Relaxed crystal structures

LiAlP2Se6 (P-31c), relaxed in r2SCAN:
{"group": "P-31c", "cell": {"a": 6.317, "c": 13.982}, "sites": [["Al", "2a", 0, 0, 0.25], ["Li", "2d", "2/3", "1/3", 0.25], ["P", "4f", "1/3", "2/3", 0.1713], ["Se", "12i", 0.3064, 0.3176, 0.1302]]}

Li3PSe4 (Pmn21), relaxed in r2SCAN:
{"group": "Pmn2_1", "cell": {"a": 8.185, "b": 6.92, "c": 6.551}, "sites": [["Li", "4b", 0.242, 0.312, 0], ["Li", "2a", 0, 0.1453, 0.4854], ["P", "2a", 0, 0.8161, 0.9977], ["Se", "4b", 0.2218, 0.6663, 0.8868], ["Se", "2a", 0, 0.1164, 0.8831], ["Se", "2a", 0, 0.8052, 0.3359]]}

ZnAl4P2Se4 (C222), relaxed in r2SCAN:
{"group": "C222", "cell": {"a": 5.467, "b": 16.757, "c": 5.47}, "sites": [["Zn", "2a", 0, 0, 0], ["Al", "4g", 0, 0.3313, 0], ["Al", "4h", 0, 0.1683, 0.5], ["P", "4k", 0.25, 0.25, 0.7488], ["Se", "8l", 0.2636, 0.0823, 0.263]]}

AgAl9P4Se8 (C2), relaxed in r2SCAN:
{"group": "C2", "cell": {"a": 10.978, "b": 10.98, "c": 8.903, "beta": 108.11}, "sites": [["Ag", "2a", 0, -0.0021, 0], ["Al", "2a", 0, 0.4997, 0], ["Al", "4c", 0.3315, 0.0058, 0.3335], ["Al", "4c", 0.8368, -0.0045, 0.3455], ["Al", "4c", 0.0894, 0.2496, 0.3391], ["Al", "4c", 0.0794, 0.7514, 0.3402], ["P", "2b", 0, 0.1289, 0.5], ["P", "2b", 0, 0.6216, 0.5], ["P", "4c", 0.2512, 0.8753, 0.4914], ["Se", "4c", 0.1791, 0.14, 0.1709], ["Se", "4c", 0.9053, 0.8645, 0.177], ["Se", "4c", 0.1695, 0.6279, 0.1661], ["Se", "4c", 0.9114, 0.3712, 0.1615]]}

Zn3Si2P2Se4 (I-42d), relaxed in r2SCAN:
{"group": "I-42d", "cell": {"a": 5.409, "c": 32.345}, "sites": [["Zn", "4a", 0, 0, 0], ["Zn", "8c", 0, 0, 0.3341], ["Si", "8c", 0, 0, 0.1643], ["P", "8d", 0.7596, 0.25, 0.125], ["Se", "16e", 0.2538, 0.2888, 0.041]]}

Zn3Al6SiP4Se8 (P2), relaxed in r2SCAN:
{"group": "P2", "cell": {"a": 5.42, "b": 16.637, "c": 5.484, "beta": 90.24}, "sites": [["Zn", "1a", 0, 0, 0], ["Zn", "1b", 0, 0.1657, 0.5], ["Zn", "1c", 0.5, 0.4935, 0], ["Si", "1c", 0.5, 0.1665, 0], ["Al", "1a", 0, 0.3254, 0], ["Al", "1d", 0.5, 0.3256, 0.5], ["Al", "1a", 0, 0.6646, 0], ["Al", "1d", 0.5, 0.6639, 0.5], ["Al", "1c", 0.5, 0.8297, 0], ["Al", "1b", 0, 0.8282, 0.5], ["P", "2e", 0.257, 0.2434, 0.7567], ["P", "2e", 0.7489, 0.7468, 0.7496], ["Se", "2e", 0.2817, 0.0814, 0.2502], ["Se", "2e", 0.7689, 0.4126, 0.7321], ["Se", "2e", 0.7642, 0.5774, 0.2627], ["Se", "2e", 0.2609, 0.9161, 0.7349]]}

Zn3Al6SiP4Se8 (I-42m), relaxed in r2SCAN:
{"group": "I-42m", "cell": {"a": 5.44, "c": 33.232}, "sites": [["Si", "2a", 0, 0, 0], ["Zn", "2b", 0, 0, 0.5], ["Zn", "4e", 0, 0, 0.1642], ["Al", "8h", 0, 0.5, 0.0803], ["Al", "4d", 0, 0.5, 0.25], ["P", "8i", 0.2426, 0.2426, 0.0391], ["Se", "8i", 0.2695, 0.2695, 0.8761], ["Se", "8i", 0.2623, 0.2623, 0.2065]]}

Zn3Al6SiP4Se8 (I-4), relaxed in r2SCAN:
{"group": "I-4", "cell": {"a": 5.48, "c": 32.736}, "sites": [["Si", "2a", 0, 0, 0], ["Al", "2b", 0, 0, 0.5], ["Al", "2c", 0, 0.5, 0.25], ["Zn", "2d", 0, 0.5, 0.75], ["Al", "4e", 0, 0, 0.165], ["Zn", "4f", 0, 0.5, 0.0801], ["Al", "4f", 0, 0.5, 0.918], ["P", "8g", 0.2444, 0.2403, 0.04], ["Se", "8g", 0.2673, 0.7393, 0.1262], ["Se", "8g", 0.2533, 0.2626, 0.2055]]}

Zn2AlSiPSe4 (C222), relaxed in r2SCAN:
{"group": "C222", "cell": {"a": 5.298, "b": 27.635, "c": 5.532}, "sites": [["Al", "2a", 0, 0, 0], ["Al", "2c", 0.5, 0, 0.5], ["Zn", "4g", 0, 0.3964, 0], ["Zn", "4h", 0, 0.2971, 0.5], ["Si", "4g", 0, 0.2036, 0], ["P", "4k", 0.25, 0.25, 0.2377], ["Se", "8l", 0.2361, 0.0526, 0.2645], ["Se", "8l", 0.2128, 0.1519, 0.7455]]}

Zn2AlSiPSe4 (C2221), relaxed in r2SCAN:
{"group": "C222_1", "cell": {"a": 5.53, "b": 27.637, "c": 5.307}, "sites": [["Al", "4b", 0, 0.249, 0.25], ["Zn", "4b", 0, 0.854, 0.25], ["Zn", "4b", 0, 0.4529, 0.25], ["Si", "4b", 0, 0.0464, 0.25], ["P", "4a", 0.2379, 0, 0], ["Se", "8c", 0.2647, 0.1975, 0.0096], ["Se", "8c", 0.7455, 0.098, 0.0377]]}

Zn2AlSiPSe4 (I-4), relaxed in r2SCAN:
{"group": "I-4", "cell": {"a": 5.419, "c": 55.279}, "sites": [["Si", "2a", 0, 0, 0], ["Zn", "2b", 0, 0, 0.5], ["Si", "2c", 0, 0.5, 0.25], ["Zn", "2d", 0, 0.5, 0.75], ["Si", "4f", 0, 0.5, 0.047], ["Zn", "4f", 0, 0.5, 0.9536], ["Zn", "4e", 0, 0, 0.0962], ["Zn", "4e", 0, 0, 0.3001], ["Al", "4f", 0, 0.5, 0.1482], ["Al", "4f", 0, 0.5, 0.8518], ["P", "8g", 0.2344, 0.2529, 0.0234], ["Se", "8g", 0.2586, 0.7148, 0.0724], ["Se", "8g", 0.264, 0.2611, 0.122], ["Se", "8g", 0.238, 0.7645, 0.1745], ["Se", "8g", 0.2201, 0.2474, 0.2245]]}
